Relaxed crystal structures

RuPt5 (P4/mmm), relaxed in r2SCAN:
{"group": "P4/mmm", "cell": {"a": 2.754, "c": 11.849}, "sites": [["Ru", "1a", 0, 0, 0], ["Pt", "1d", 0.5, 0.5, 0.5], ["Pt", "2g", 0, 0, 0.3292], ["Pt", "2h", 0.5, 0.5, 0.1571]]}

Pt4SeS3 (P-42m), relaxed in r2SCAN:
{"group": "P-42m", "cell": {"a": 5.006, "c": 6.196}, "sites": [["Pt", "4n", 0.2545, 0.2545, 0.255], ["Se", "1a", 0, 0, 0], ["S", "1b", 0.5, 0.5, 0.5], ["S", "1c", 0, 0, 0.5], ["S", "1d", 0.5, 0.5, 0]]}

Pt2OS (P-4m2), relaxed in r2SCAN:
{"group": "P-4m2", "cell": {"a": 3.297, "c": 5.692}, "sites": [["Pt", "2g", 0, 0.5, 0.2603], ["S", "1a", 0, 0, 0], ["O", "1d", 0, 0, 0.5]]}

Pt2PI (P-4m2), relaxed in r2SCAN:
{"group": "P-4m2", "cell": {"a": 3.562, "c": 7.1}, "sites": [["Pt", "2g", 0, 0.5, 0.2039], ["P", "1a", 0, 0, 0], ["I", "1d", 0, 0, 0.5]]}

Pt3B2 (P63/mmc), relaxed in r2SCAN:
{"group": "P6_3/mmc", "cell": {"a": 3.451, "c": 11.917}, "sites": [["B", "4e", 0, 0, 0.1453], ["Pt", "2c", "1/3", "2/3", 0.25], ["Pt", "4f", "1/3", "2/3", 0.5834]]}

PtS (P42/m), relaxed in r2SCAN:
{"group": "P4_2/m", "cell": {"a": 6.45, "c": 6.616}, "sites": [["Pt", "2e", 0, 0, 0.25], ["Pt", "2c", 0, 0.5, 0], ["Pt", "4j", 0.4709, 0.2556, 0], ["S", "8k", 0.1936, 0.3072, 0.2269]]}

Pt4SeS3 (P-4m2), relaxed in r2SCAN:
{"group": "P-4m2", "cell": {"a": 3.536, "c": 12.395}, "sites": [["Pt", "2g", 0, 0.5, 0.1331], ["Pt", "2g", 0, 0.5, 0.6221], ["Se", "1a", 0, 0, 0], ["S", "1d", 0, 0, 0.5], ["S", "2e", 0, 0, 0.2556]]}

Pt4SeS3 (P2), relaxed in r2SCAN:
{"group": "P2", "cell": {"a": 6.569, "b": 6.702, "c": 6.492, "beta": 90.36}, "sites": [["Pt", "1a", 0, 0.25, 0], ["Pt", "1a", 0, 0.7392, 0], ["Pt", "1c", 0.5, -0.0161, 0], ["Pt", "1b", 0, 0.4931, 0.5], ["Pt", "2e", 0.2522, -0.0106, 0.4806], ["Pt", "2e", 0.4611, 0.4997, 0.7403], ["Se", "2e", 0.3112, 0.222, 0.1996], ["S", "2e", 0.3083, 0.7647, 0.1988], ["S", "2e", 0.1866, 0.7192, 0.6954], ["S", "2e", 0.1898, 0.2685, 0.6948]]}
